Relaxed point defects in SrPr4Sn15 (P4/mmm)

Each is one defect in a periodic cell, named by the atoms that it adds and removes. Nearby atoms may have rearranged, and its site needn't be the most stable one. Unless it was free, the lattice is the bulk crystal's, which may come from another functional.

One interstitial N atom (NPr16Sn60Sr4), relaxed in r2SCAN with the lattice free:
81
Lattice="9.6087 0 0.0208 0 9.5729 0 -14.3612 -14.3594 24.2221" pbc="T T T"
Sr 4.773 -0.006 0.051
Sr 9.547 0.02 0.061
Sr 4.773 4.78 0.051
Sr 9.547 4.755 0.061
Sn 4.972 2.387 2.432
Sn 2.339 -0.122 2.527
Sn 2.339 4.896 2.527
Sn 0.171 7.174 2.511
Sn 7.179 0.017 2.582
Sn 0.18 2.387 2.564
Sn 7.179 4.757 2.582
Sn 4.956 7.174 2.574
N 4.282 2.387 4.45
Sn -2.155 2.387 4.72
Sn -2.444 -2.399 4.841
Sn 2.499 -2.399 4.84
Sn 2.22 2.387 4.925
Pr 4.796 0.104 5.025
Pr 4.796 4.67 5.025
Pr 0.035 -0.123 5.091
Pr 0.035 4.897 5.091
Sn 4.808 -2.399 7.397
Sn -2.397 -0.032 7.418
Sn 2.462 0.026 7.433
Sn -0.145 2.387 7.419
Sn 2.462 4.749 7.433
Sn -2.397 4.806 7.418
Sn 0.012 -2.399 7.485
Sn 4.832 2.387 7.565
Sn -2.354 -2.399 9.687
Sn -2.402 2.387 9.699
Sn 2.47 2.387 9.718
Pr 0.059 -4.823 9.832
Sn 2.432 -2.399 9.766
Pr 0.059 0.024 9.832
Pr -4.759 -4.744 9.881
Pr -4.759 -0.054 9.881
Sn -4.81 -7.186 12.192
Sn -0.009 -7.186 12.209
Sn -7.182 -4.788 12.176
Sn -2.353 -4.775 12.19
Sn -4.808 -2.399 12.216
Sn 0.023 -2.399 12.161
Sn -7.182 -0.011 12.176
Sn -2.353 -0.023 12.19
Sn -7.189 -7.186 14.423
Sn -2.357 -7.186 14.409
Sn -7.147 -2.399 14.45
Sn -2.382 -2.399 14.438
Pr -4.765 -4.811 14.573
Pr 0.046 -4.767 14.563
Pr -4.765 0.013 14.573
Pr 0.046 -0.032 14.563
Sn -7.181 -9.571 16.903
Sn -2.376 -9.583 16.903
Sn -9.614 -7.186 16.88
Sn -4.781 -7.186 16.912
Sn -7.181 -4.801 16.903
Sn -2.376 -4.789 16.903
Sn -9.595 -2.399 16.904
Sn -4.806 -2.399 16.906
Sn -7.19 -7.186 19.1
Sn -2.384 -7.186 19.126
Sn -7.184 -2.399 19.087
Sn -2.382 -2.399 19.125
Pr -9.605 -9.558 19.27
Pr -4.777 -9.557 19.296
Pr -9.605 -4.814 19.27
Pr -4.777 -4.814 19.296
Sn -9.607 -11.972 21.639
Sn -4.754 -11.972 21.653
Sn -11.993 -9.551 21.69
Sn -7.187 -9.54 21.665
Sn -9.594 -7.186 21.718
Sn -4.75 -7.186 21.726
Sn -11.993 -4.82 21.69
Sn -7.187 -4.831 21.665
Sn -7.193 -11.972 23.643
Sn -11.977 -11.972 23.713
Sn -7.184 -7.186 23.836
Sn -12.01 -7.186 24

One Sn vacancy (Pr16Sn59Sr4), relaxed in r2SCAN:
79
Lattice="9.5602 0 0 9.5602 9.5602 0 19.1203 0 24.0514" pbc="T T T"
Sn 7.17 2.39 0.313
Sn 11.95 2.39 0.349
Sn 11.95 7.17 0.313
Sn 16.73 7.17 0.347
Sn 4.788 2.39 2.471
Sn 9.553 2.39 2.471
Sn 7.17 4.794 2.47
Sn 11.95 4.788 2.471
Sn 9.546 7.17 2.47
Sn 14.354 7.17 2.47
Sn 16.73 9.546 2.47
Sn 11.95 9.553 2.471
Pr 9.546 4.794 4.854
Pr 14.354 4.794 4.854
Pr 14.354 9.546 4.854
Pr 19.106 9.546 4.854
Sn 11.95 2.39 5.01
Sn 7.17 2.39 5.09
Sn 11.95 7.17 5.09
Sn 16.73 7.17 5.054
Sn 7.17 0.022 7.25
Sn 11.95 0.073 7.269
Sn 9.633 2.39 7.269
Sn 14.267 2.39 7.269
Sn 11.95 4.707 7.269
Sn 16.73 4.758 7.25
Sn 14.318 7.17 7.25
Sn 19.143 7.17 7.25
Pr 14.371 4.811 9.597
Pr 19.09 4.811 9.597
Pr 19.09 9.53 9.597
Pr 23.931 9.53 9.597
Sn 16.73 2.39 9.717
Sn 21.51 7.17 9.717
Sn 16.73 7.17 9.773
Sn 11.95 0.091 11.93
Sn 14.249 2.39 11.93
Sn 19.211 2.39 11.93
Sn 21.51 4.689 11.93
Sn 16.73 0.054 11.976
Sn 16.73 4.726 11.976
Sn 19.174 7.17 11.976
Sn 23.846 7.17 11.976
Pr 19.11 4.79 14.315
Pr 23.911 4.79 14.315
Pr 23.911 9.55 14.315
Pr 28.67 9.55 14.315
Sn 16.73 2.39 14.404
Sn 21.51 2.39 14.379
Sn 21.51 7.17 14.404
Sn 26.29 7.17 14.464
Sn 21.51 0.01 16.714
Sn 19.13 2.39 16.714
Sn 23.891 2.39 16.714
Sn 21.51 4.77 16.714
Sn 26.29 4.796 16.712
Sn 23.916 7.17 16.712
Sn 28.665 7.17 16.712
Sn 26.29 9.544 16.712
Pr 23.906 4.786 19.058
Pr 28.675 4.786 19.058
Pr 28.675 9.554 19.058
Pr 33.466 9.554 19.058
Sn 26.29 2.39 19.31
Sn 26.29 7.17 19.273
Sn 31.071 7.17 19.31
Sn 21.51 2.39 19.37
Sn 23.945 2.39 21.546
Sn 28.636 2.39 21.546
Sn 26.29 4.789 21.535
Sn 31.071 4.825 21.546
Sn 28.671 7.17 21.535
Sn 33.47 7.17 21.535
Sn 31.071 9.515 21.546
Sn 35.851 9.551 21.535
Sr 19.119 -0.001 23.986
Sr 23.901 -0.001 23.986
Sr 23.901 4.781 23.986
Sr 28.68 4.781 23.986

One Sr vacancy (Pr16Sn60Sr3), relaxed in r2SCAN:
79
Lattice="9.5602 0 0 9.5602 9.5602 0 19.1203 0 24.0514" pbc="T T T"
Sr 4.78 0 0
Sn 2.226 2.226 0
Sn 7.334 2.226 0
Sr 4.78 4.78 0
Sr 9.56 4.78 0
Sn 7.334 7.334 0
Sn 11.786 7.334 0
Sn 2.23 0 2.272
Sn 7.33 0 2.272
Sn 9.56 2.23 2.272
Sn 9.56 7.33 2.272
Sn 4.78 2.449 2.487
Sn 7.111 4.78 2.487
Sn 12.009 4.78 2.487
Sn 14.34 7.111 2.487
Pr 4.78 0 4.761
Sn 7.149 2.411 4.778
Sn 11.971 2.411 4.778
Pr 9.56 4.78 4.761
Sn 11.971 7.149 4.778
Sn 16.709 7.149 4.778
Pr 9.56 0 4.872
Pr 14.34 4.78 5.018
Sn 7.134 0 7.233
Sn 11.986 0 7.233
Sn 14.34 2.32 7.223
Sn 9.56 2.426 7.233
Sn 11.88 4.78 7.223
Sn 16.8 4.78 7.223
Sn 19.12 7.134 7.233
Sn 14.34 7.24 7.223
Pr 14.34 4.78 9.542
Pr 9.56 0 9.588
Sn 11.95 2.39 9.625
Sn 16.731 2.39 9.625
Sn 16.731 7.17 9.625
Sn 21.51 7.17 9.625
Pr 14.34 0 9.695
Pr 19.12 4.78 9.695
Sn 11.914 0 12.026
Sn 16.766 0 12.026
Sn 19.12 2.354 12.026
Sn 14.34 2.454 12.026
Sn 16.666 4.78 12.026
Sn 21.574 4.78 12.026
Sn 23.9 7.106 12.026
Sn 19.12 7.206 12.026
Pr 14.34 0 14.356
Sn 16.731 2.39 14.426
Sn 21.51 2.39 14.426
Pr 19.12 4.78 14.356
Sn 21.51 7.17 14.426
Sn 26.291 7.17 14.426
Pr 19.12 0 14.464
Pr 23.9 4.78 14.509
Sn 16.694 0 16.818
Sn 21.546 0 16.818
Sn 23.9 2.32 16.828
Sn 19.12 2.426 16.818
Sn 21.44 4.78 16.828
Sn 26.361 4.78 16.828
Sn 28.68 7.134 16.818
Sn 23.9 7.24 16.828
Pr 23.9 4.78 19.033
Pr 19.12 0 19.179
Pr 23.9 0 19.29
Sn 21.532 2.411 19.274
Sn 26.269 2.411 19.274
Pr 28.68 4.78 19.29
Sn 26.269 7.149 19.274
Sn 31.092 7.149 19.274
Sn 23.9 2.449 21.564
Sn 26.232 4.78 21.564
Sn 31.129 4.78 21.564
Sn 33.461 7.111 21.564
Sn 21.35 0 21.779
Sn 26.45 0 21.779
Sn 28.68 2.23 21.779
Sn 28.68 7.33 21.779

One Pr vacancy (Pr15Sn60Sr4), relaxed in r2SCAN:
79
Lattice="9.5602 0 0 9.5602 9.5602 0 19.1203 0 24.0514" pbc="T T T"
Sr 4.78 0 0.076
Sr 9.56 0 0.137
Sr 9.56 4.78 0.076
Sr 14.34 4.78 0.146
Sn 2.422 0 2.574
Sn 7.138 0 2.574
Sn 4.78 2.345 2.59
Sn 9.56 2.422 2.574
Sn 7.215 4.78 2.59
Sn 11.905 4.78 2.59
Sn 9.56 7.138 2.574
Sn 14.34 7.215 2.59
Sn 7.164 2.396 4.785
Sn 11.956 2.396 4.785
Sn 11.956 7.164 4.785
Sn 16.724 7.164 4.785
Pr 9.56 0 4.997
Pr 14.34 4.78 4.976
Pr 4.78 0 5.15
Pr 9.56 4.78 5.15
Sn 14.34 2.445 7.368
Sn 12.006 4.78 7.368
Sn 16.675 4.78 7.368
Sn 14.34 7.115 7.368
Sn 7.319 0 7.481
Sn 11.801 0 7.481
Sn 9.56 2.241 7.481
Sn 19.12 7.319 7.481
Sn 11.836 2.275 9.606
Sn 16.845 2.275 9.606
Sn 16.845 7.285 9.606
Sn 21.396 7.285 9.606
Pr 14.34 0 9.727
Pr 14.34 4.78 9.745
Pr 19.12 4.78 9.727
Sn 11.772 0 11.895
Sn 16.908 0 11.895
Sn 19.12 2.212 11.895
Sn 19.12 7.348 11.895
Sn 14.34 2.431 12.086
Sn 16.69 4.78 12.086
Sn 21.551 4.78 12.086
Sn 23.9 7.129 12.086
Sn 16.722 2.398 14.241
Sn 21.519 2.398 14.241
Sn 21.519 7.162 14.241
Sn 26.282 7.162 14.241
Pr 14.34 0 14.339
Pr 19.12 4.78 14.339
Pr 19.12 0 14.495
Pr 23.9 4.78 14.565
Sn 16.687 0 16.785
Sn 21.554 0 16.785
Sn 23.9 2.342 16.772
Sn 19.12 2.433 16.785
Sn 21.462 4.78 16.772
Sn 26.338 4.78 16.772
Sn 28.68 7.127 16.785
Sn 23.9 7.218 16.772
Sn 21.508 2.388 18.976
Sn 26.292 2.388 18.976
Sn 26.292 7.172 18.976
Sn 31.069 7.172 18.976
Pr 23.9 4.78 19.145
Pr 19.12 0 19.158
Pr 23.9 0 19.223
Pr 28.68 4.78 19.223
Sn 21.492 0 21.583
Sn 26.309 0 21.583
Sn 23.9 2.414 21.579
Sn 28.68 2.371 21.583
Sn 26.266 4.78 21.579
Sn 31.095 4.78 21.579
Sn 33.461 7.146 21.579
Sn 28.68 7.189 21.583
Sn 21.508 2.387 23.678
Sn 26.293 2.387 23.678
Sn 26.293 7.173 23.678
Sn 31.068 7.173 23.678

One interstitial H atom (HPr16Sn60Sr4), relaxed in r2SCAN with the lattice free:
81
Lattice="9.6436 0 -0.0071 0 9.5724 0.0001 14.4481 -14.3588 24.0643" pbc="T T T"
Sr 4.85 0.03 0.064
Sr 9.693 0.088 0.084
Sr 9.693 4.728 0.084
Sr 4.85 4.785 0.064
H 0.672 2.408 1.023
Sn 7.259 0.056 2.543
Sn 7.259 4.76 2.543
Sn 4.594 7.194 2.52
Sn 9.348 7.194 2.495
Sn 2.462 -0.023 2.569
Sn 4.582 2.408 2.567
Sn 2.462 4.839 2.569
Sn 9.317 2.408 2.681
Sn 7.253 -2.378 4.834
Sn 12.045 -2.378 4.79
Sn 12.088 2.408 4.871
Pr 4.859 -0.01 5.034
Pr 9.679 0.028 5.018
Pr 4.859 4.825 5.034
Pr 9.679 4.787 5.018
Sn 7.176 2.408 5.081
Sn 4.847 -2.378 7.386
Sn 9.612 -2.378 7.373
Sn 7.253 0.014 7.372
Sn 12.059 -0.032 7.369
Sn 4.767 2.408 7.36
Sn 9.675 2.408 7.381
Sn 7.253 4.802 7.372
Sn 12.059 4.848 7.369
Sn 12.065 -2.378 9.615
Sn 12.059 2.408 9.644
Pr 14.485 -4.785 9.733
Sn 7.251 -2.378 9.685
Pr 14.485 0.028 9.733
Sn 7.248 2.408 9.656
Pr 9.653 -4.78 9.754
Pr 9.653 0.023 9.754
Sn 9.682 -7.165 12.085
Sn 14.471 -7.165 12.079
Sn 12.064 -4.76 12.077
Sn 16.884 -4.779 12.073
Sn 9.662 -2.378 12.081
Sn 14.495 -2.378 12.063
Sn 12.064 0.004 12.077
Sn 16.884 0.022 12.073
Sn 12.062 -7.165 14.315
Sn 16.872 -7.165 14.315
Sn 12.054 -2.378 14.32
Sn 16.884 -2.378 14.309
Pr 14.465 -4.763 14.439
Pr 14.465 0.006 14.439
Pr 9.638 -4.775 14.45
Pr 9.638 0.018 14.45
Sn 12.063 -9.556 16.779
Sn 16.885 -9.563 16.783
Sn 14.499 -7.165 16.775
Sn 19.303 -7.165 16.767
Sn 12.063 -4.773 16.779
Sn 16.885 -4.767 16.783
Sn 14.494 -2.378 16.788
Sn 19.323 -2.378 16.791
Sn 12.076 -7.165 18.997
Sn 16.873 -7.165 19.002
Sn 12.055 -2.378 18.988
Sn 16.896 -2.378 18.991
Pr 19.303 -9.519 19.145
Pr 19.303 -4.81 19.145
Pr 14.475 -9.549 19.151
Pr 14.475 -4.78 19.151
Sn 14.442 -11.951 21.519
Sn 19.322 -11.951 21.479
Sn 16.885 -9.52 21.539
Sn 21.712 -9.522 21.537
Sn 16.885 -4.809 21.539
Sn 21.712 -4.807 21.537
Sn 14.444 -7.165 21.588
Sn 19.245 -7.165 21.584
Sn 16.919 -11.951 23.555
Sn 21.676 -11.951 23.576
Sn 16.866 -7.165 23.746
Sn 21.73 -7.165 23.729

One interstitial F atom (FPr16Sn60Sr4), relaxed in r2SCAN with the lattice free:
81
Lattice="9.6225 0 0.0227 0 9.5074 0.0002 -14.3777 -14.2616 24.6065" pbc="T T T"
Sn 2.452 2.374 0.566
Sn 7.236 2.374 0.598
Sn 2.369 7.128 0.806
Sn 7.402 7.128 0.889
Sn 0.026 2.374 2.634
Sn 4.831 2.374 2.621
Sn 2.442 0.045 2.69
Sn 7.286 0.055 2.728
Sn 2.442 4.703 2.69
Sn 7.286 4.693 2.728
Sn 4.867 7.128 2.726
Sn 0.095 7.128 2.808
Pr 4.854 0.015 5.11
Pr 4.854 4.733 5.111
Pr 0.06 0.048 5.157
Pr 0.06 4.701 5.157
Sn -2.343 -2.38 5.318
Sn 2.455 -2.38 5.348
Sn -2.368 2.374 5.331
Sn 2.462 2.374 5.366
Sn 0.064 -2.38 7.495
Sn 4.872 -2.38 7.504
Sn -2.371 -0.007 7.507
Sn 2.461 -0.006 7.531
Sn 0.03 2.374 7.542
Sn 4.87 2.374 7.531
Sn -2.371 4.756 7.507
Sn 2.461 4.754 7.531
Pr 0.03 -4.754 9.861
Pr -4.773 -4.735 9.864
Pr -4.773 -0.024 9.864
Pr 0.03 -0.005 9.861
Sn -2.364 -2.38 10.036
Sn 2.439 -2.38 10.04
Sn -2.379 2.374 10.022
Sn 2.445 2.374 10.05
Sn -4.803 2.374 12.225
Sn 0.042 2.374 12.248
Sn -2.367 -4.765 12.251
Sn 2.441 -4.746 12.262
Sn -4.768 -2.38 12.271
Sn 0.033 -2.38 12.258
Sn -2.367 0.006 12.251
Sn 2.441 -0.014 12.262
Pr -4.754 -4.788 14.593
Pr 0.033 -4.75 14.582
Pr -4.754 0.029 14.593
Pr 0.033 -0.01 14.583
Sn -7.204 -7.133 14.736
Sn -2.376 -2.38 14.678
Sn -2.355 -7.133 14.767
Sn -7.168 -2.38 14.761
Sn -9.598 -7.133 16.949
Sn -7.195 -9.562 16.976
Sn -2.375 -9.522 17.009
Sn -4.914 -7.133 17.004
Sn -7.195 -4.705 16.976
Sn -2.375 -4.745 17.009
Sn -9.675 -2.38 16.97
Sn -4.786 -2.38 16.977
Pr -9.558 -9.533 19.317
Pr -4.77 -9.538 19.34
Sn -2.47 -7.134 19.253
Pr -9.558 -4.734 19.317
Pr -4.77 -4.729 19.34
Sn -7.184 -7.134 19.606
Sn -7.217 -2.38 19.725
Sn -2.379 -2.38 19.721
Sn -10.101 -7.134 21.514
Sn -5.01 -7.134 21.819
Sn -5.045 -11.887 21.929
Sn -11.972 -9.497 21.882
Sn -7.136 -9.532 21.874
Sn -11.972 -4.77 21.882
Sn -7.136 -4.735 21.874
Sn -9.872 -11.887 21.973
F -9.246 -7.134 23.673
Sr -4.724 -9.483 24.452
Sr -9.504 -9.382 24.462
Sr -9.504 -4.885 24.463
Sr -4.724 -4.784 24.452

One interstitial Zn atom (Pr16Sn60Sr4Zn), relaxed in r2SCAN with the lattice free:
81
Lattice="9.5776 0 0 0 9.5776 0.0001 -14.3664 -14.3666 24.3383" pbc="T T T"
Sn 7.172 7.195 1.303
Sn 2.384 0.05 2.5
Sn 0.028 2.406 2.5
Sn 4.739 2.406 2.5
Sn 2.384 4.761 2.5
Sn 7.172 0.341 2.665
Sn 7.172 4.471 2.665
Sn 0.318 7.195 2.665
Sn 4.449 7.195 2.665
Sn -2.405 -2.383 4.766
Sn 2.384 2.406 4.873
Pr 0.014 0.036 5.094
Pr 4.753 0.036 5.094
Pr 0.014 4.775 5.094
Pr 4.753 4.775 5.094
Sn 2.384 -2.383 5.208
Sn -2.405 2.406 5.208
Sn -0.051 -2.383 7.421
Sn 4.819 -2.383 7.421
Sn -2.405 -0.029 7.421
Sn -2.405 4.841 7.421
Sn 2.384 0.023 7.454
Sn 0.001 2.406 7.454
Sn 4.766 2.406 7.454
Sn 2.384 4.788 7.454
Sn 2.384 -2.383 9.703
Sn -2.405 2.406 9.703
Pr -4.791 -4.769 9.811
Pr -0.019 -4.769 9.811
Sn -2.405 -2.383 9.794
Pr -4.791 0.003 9.811
Pr -0.019 0.003 9.811
Sn 2.384 2.406 9.825
Sn 2.384 -4.765 12.144
Sn 2.384 -0.002 12.144
Sn -4.787 2.406 12.144
Sn -0.024 2.406 12.144
Sn -2.405 -4.781 12.162
Sn -4.803 -2.383 12.162
Sn -0.007 -2.383 12.162
Sn -2.405 0.015 12.162
Sn -7.194 -7.172 14.395
Sn -2.405 -7.172 14.442
Sn -7.194 -2.383 14.442
Sn -2.405 -2.383 14.411
Pr -4.814 -4.792 14.517
Pr 0.003 -4.792 14.516
Pr -4.814 0.025 14.517
Pr 0.003 0.025 14.517
Sn -2.405 -9.553 16.849
Sn -2.405 -4.791 16.849
Sn -9.575 -2.383 16.849
Sn -4.813 -2.383 16.849
Sn -7.194 -9.556 16.889
Sn -9.578 -7.172 16.889
Sn -4.81 -7.172 16.889
Sn -7.194 -4.788 16.889
Sn -2.405 -7.172 19.072
Sn -7.194 -2.383 19.072
Sn -2.405 -2.383 19.067
Sn -7.194 -7.172 19.185
Pr -9.613 -9.591 19.257
Pr -4.775 -9.591 19.257
Pr -9.613 -4.753 19.257
Pr -4.775 -4.753 19.257
Sn -7.194 -9.607 21.64
Sn -9.629 -7.172 21.64
Sn -4.759 -7.172 21.64
Sn -7.194 -4.737 21.64
Sn -9.607 -11.961 21.721
Sn -4.781 -11.961 21.721
Sn -11.983 -9.585 21.721
Sn -11.983 -4.759 21.721
Zn -7.194 -7.172 23.036
Sn -7.194 -11.961 23.843
Sn -11.983 -7.172 23.843
Sn -11.983 -11.961 23.914
Sr -9.523 -9.501 24.324
Sr -4.865 -9.501 24.324
Sr -9.523 -4.843 24.324
Sr -4.865 -4.843 24.324

One interstitial B atom (BPr16Sn60Sr4), relaxed in r2SCAN with the lattice free:
81
Lattice="9.6233 0 0 0 9.6233 0 -14.4349 -14.435 23.8988" pbc="T T T"
Sn 7.217 7.215 0.955
Sn 2.405 0.045 2.405
Sn 0.047 2.403 2.405
Sn 4.764 2.403 2.405
Sn 2.405 4.762 2.405
Sn 7.217 0.223 2.517
Sn 7.217 4.583 2.517
Sn 0.225 7.215 2.517
Sn 4.586 7.215 2.517
Sn -2.406 -2.408 4.774
Sn 2.405 2.403 4.778
Pr 0.017 0.015 4.883
Pr 4.794 0.015 4.883
Pr 0.017 4.791 4.883
Pr 4.794 4.791 4.883
Sn 2.405 -2.408 5.01
Sn -2.406 2.403 5.01
Sn -0.027 -2.408 7.222
Sn 4.838 -2.408 7.222
Sn -2.406 -0.029 7.222
Sn 2.405 -0.01 7.245
Sn -0.008 2.403 7.245
Sn 4.819 2.403 7.245
Sn -2.406 4.836 7.222
Sn 2.405 4.817 7.245
Sn 2.405 -2.408 9.539
Sn -2.406 2.403 9.539
Pr -4.812 -4.815 9.584
Pr 0 -4.815 9.584
Sn -2.406 -2.408 9.622
Pr -4.812 -0.002 9.584
Pr 0 -0.002 9.584
Sn 2.405 2.403 9.637
Sn -2.406 -4.805 11.924
Sn 2.405 -4.829 11.927
Sn -4.803 -2.408 11.924
Sn -0.009 -2.408 11.924
Sn -2.406 -0.012 11.924
Sn 2.405 0.012 11.927
Sn -4.826 2.403 11.927
Sn 0.014 2.403 11.927
Sn -7.218 -7.22 14.212
Sn -2.406 -2.408 14.18
Sn -2.406 -7.22 14.259
Pr -4.812 -4.814 14.28
Pr 0 -4.814 14.28
Sn -7.218 -2.408 14.259
Pr -4.812 -0.002 14.28
Pr 0 -0.002 14.28
Sn -7.218 -9.677 16.628
Sn -2.406 -9.593 16.627
Sn -9.675 -7.22 16.628
Sn -4.761 -7.22 16.628
Sn -7.218 -4.763 16.628
Sn -2.406 -4.847 16.627
Sn -9.591 -2.408 16.627
Sn -4.845 -2.408 16.627
Sn -7.218 -7.22 18.823
Sn -2.406 -7.22 18.901
Sn -7.218 -2.408 18.901
Pr -9.632 -9.634 18.987
Pr -4.804 -9.634 18.987
Pr -9.632 -4.806 18.987
Pr -4.804 -4.806 18.987
Sn -2.406 -2.408 19.027
Sn -9.671 -12.032 21.409
Sn -4.765 -12.032 21.409
Sn -12.029 -9.673 21.409
Sn -7.218 -9.465 21.362
Sn -9.462 -7.22 21.362
Sn -4.973 -7.22 21.362
Sn -7.218 -4.975 21.362
Sn -12.029 -4.767 21.409
B -7.218 -7.22 22.564
Sn -12.029 -12.032 23.69
Sn -7.218 -12.032 23.703
Sn -12.029 -7.22 23.703
Sr -9.572 -9.574 23.86
Sr -4.864 -9.574 23.86
Sr -9.572 -4.866 23.86
Sr -4.864 -4.866 23.86

One interstitial S atom (Pr16SSn60Sr4), relaxed in r2SCAN with the lattice free:
81
Lattice="9.5351 0 0 0 9.5351 0.0001 -14.3026 -14.3028 24.8033" pbc="T T T"
Sn 2.373 0.151 2.478
Sn 0.129 2.395 2.478
Sn 4.617 2.395 2.478
Sn 2.373 4.639 2.478
Sn 7.141 7.163 2.524
Sn 7.141 0.712 2.612
Sn 7.141 4.078 2.612
Sn 0.69 7.163 2.612
Sn 4.056 7.163 2.612
Sn 2.373 2.395 5.083
Sn 2.373 -2.373 5.24
Pr 0.003 0.025 5.228
Pr 4.743 0.025 5.228
Sn -2.395 2.395 5.24
Pr 0.003 4.765 5.228
Pr 4.743 4.765 5.228
Sn -2.395 -2.373 5.617
Sn 0.01 -2.373 7.631
Sn 4.736 -2.373 7.631
Sn -2.395 0.032 7.631
Sn 2.373 0.101 7.603
Sn 0.079 2.395 7.603
Sn 4.667 2.395 7.603
Sn 2.373 4.689 7.603
Sn -2.395 4.758 7.631
Pr -4.763 -4.74 9.996
Pr -0.027 -4.74 9.996
Sn -2.395 -2.373 10.043
Pr -4.763 -0.005 9.996
Pr -0.027 -0.005 9.996
Sn 2.373 2.395 9.97
Sn 2.373 -2.373 10.101
Sn -2.395 2.395 10.101
Sn -4.755 -7.14 12.385
Sn -0.034 -7.14 12.385
Sn -2.395 -4.782 12.412
Sn 2.373 -4.733 12.385
Sn -4.804 -2.373 12.412
Sn 0.015 -2.373 12.412
Sn -2.395 0.037 12.412
Sn 2.373 -0.012 12.385
Sn -2.395 -7.14 14.704
Sn -7.162 -2.373 14.704
Sn -7.162 -7.14 14.809
Pr -4.788 -4.766 14.789
Pr -0.001 -4.766 14.789
Sn -2.395 -2.373 14.845
Pr -4.788 0.021 14.789
Pr -0.001 0.021 14.789
Sn -7.162 -9.491 17.179
Sn -2.395 -9.541 17.157
Sn -9.512 -7.14 17.179
Sn -4.812 -7.14 17.179
Sn -7.162 -4.79 17.179
Sn -2.395 -4.739 17.157
Sn -9.563 -2.373 17.157
Sn -4.761 -2.373 17.157
Sn -2.395 -2.373 19.436
Pr -9.569 -9.547 19.544
Pr -4.756 -9.547 19.544
Sn -7.162 -7.14 19.526
Pr -9.569 -4.734 19.544
Pr -4.756 -4.734 19.544
Sn -2.395 -7.14 19.638
Sn -7.162 -2.373 19.638
Sn -7.162 -9.583 21.911
Sn -9.605 -7.14 21.911
Sn -4.719 -7.14 21.911
Sn -7.162 -4.698 21.911
Sn -9.594 -11.908 22.098
Sn -4.73 -11.908 22.098
Sn -11.93 -9.572 22.098
Sn -11.93 -4.708 22.098
Sn -7.162 -11.908 24.084
Sn -11.93 -7.14 24.084
Sn -11.93 -11.908 24.474
Sr -9.304 -9.282 24.694
Sr -5.02 -9.282 24.694
S -7.162 -7.14 24.717
Sr -9.304 -4.998 24.694
Sr -5.02 -4.998 24.694

One interstitial O atom (OPr16Sn60Sr4), relaxed in r2SCAN with the lattice free:
81
Lattice="9.6123 0 0.0052 0 9.5537 0 -14.4063 -14.3306 24.2769" pbc="T T T"
Sr 4.864 0.019 0.085
Sr -0.045 0.096 0.093
Sr -0.045 4.676 0.093
Sr 4.864 4.753 0.085
O 0.546 2.386 0.778
Sn -0.255 7.163 2.539
Sn 2.449 -0.133 2.594
Sn 7.246 0.111 2.64
Sn 4.533 2.386 2.62
Sn 7.246 4.66 2.64
Sn 2.449 4.905 2.594
Sn 4.655 7.163 2.553
Sn -0.139 2.386 2.774
Sn -2.386 -2.391 4.816
Sn 2.407 -2.391 4.849
Sn 2.436 2.386 4.932
Pr 0.045 -0.021 5.111
Pr 4.838 -0.028 5.101
Sn -2.443 2.386 5.089
Pr 0.045 4.792 5.111
Pr 4.838 4.799 5.101
Sn -2.387 0.004 7.437
Sn 4.751 2.386 7.438
Sn -2.387 4.767 7.438
Sn -0.038 -2.391 7.453
Sn 4.835 -2.391 7.462
Sn 2.414 -0.049 7.463
Sn 0.028 2.386 7.462
Sn 2.414 4.821 7.463
Sn 2.424 -2.391 9.704
Sn -2.372 2.386 9.727
Sn 2.41 2.386 9.722
Pr -4.759 -4.802 9.827
Pr 0 -4.78 9.843
Sn -2.388 -2.391 9.766
Pr -4.759 0.02 9.827
Pr 0 -0.002 9.843
Sn -4.812 -7.168 12.19
Sn 0.007 -7.168 12.187
Sn -7.202 -4.781 12.164
Sn -2.39 -4.776 12.189
Sn -4.817 -2.391 12.15
Sn 0.017 -2.391 12.17
Sn -7.202 -0.001 12.164
Sn -2.39 -0.006 12.189
Sn -7.201 -7.168 14.421
Sn -2.412 -7.168 14.431
Sn -7.21 -2.391 14.414
Sn -2.396 -2.391 14.434
Pr -4.807 -4.757 14.547
Pr -4.807 -0.025 14.547
Pr 0.002 -4.777 14.563
Pr 0.002 -0.005 14.563
Sn -2.407 -9.571 16.891
Sn -7.207 -9.537 16.918
Sn -9.625 -7.168 16.891
Sn -4.772 -7.168 16.9
Sn -7.207 -4.798 16.918
Sn -2.407 -4.765 16.891
Sn -9.547 -2.391 16.915
Sn -4.812 -2.391 16.915
Sn -7.207 -7.168 19.098
Sn -2.394 -2.391 19.124
Sn -2.423 -7.168 19.16
Sn -7.217 -2.391 19.163
Pr -9.667 -9.518 19.276
Pr -4.773 -9.548 19.291
Pr -9.667 -4.818 19.276
Pr -4.773 -4.787 19.291
Sn -9.549 -11.945 21.611
Sn -4.711 -11.945 21.642
Sn -7.214 -9.485 21.636
Sn -7.214 -4.851 21.636
Sn -12.016 -9.573 21.783
Sn -9.654 -7.168 21.757
Sn -4.728 -7.168 21.769
Sn -12.016 -4.763 21.783
Sn -7.23 -11.945 23.528
Sn -7.173 -7.168 23.793
Sn -11.962 -11.945 23.992
Sn -12.021 -7.168 23.99
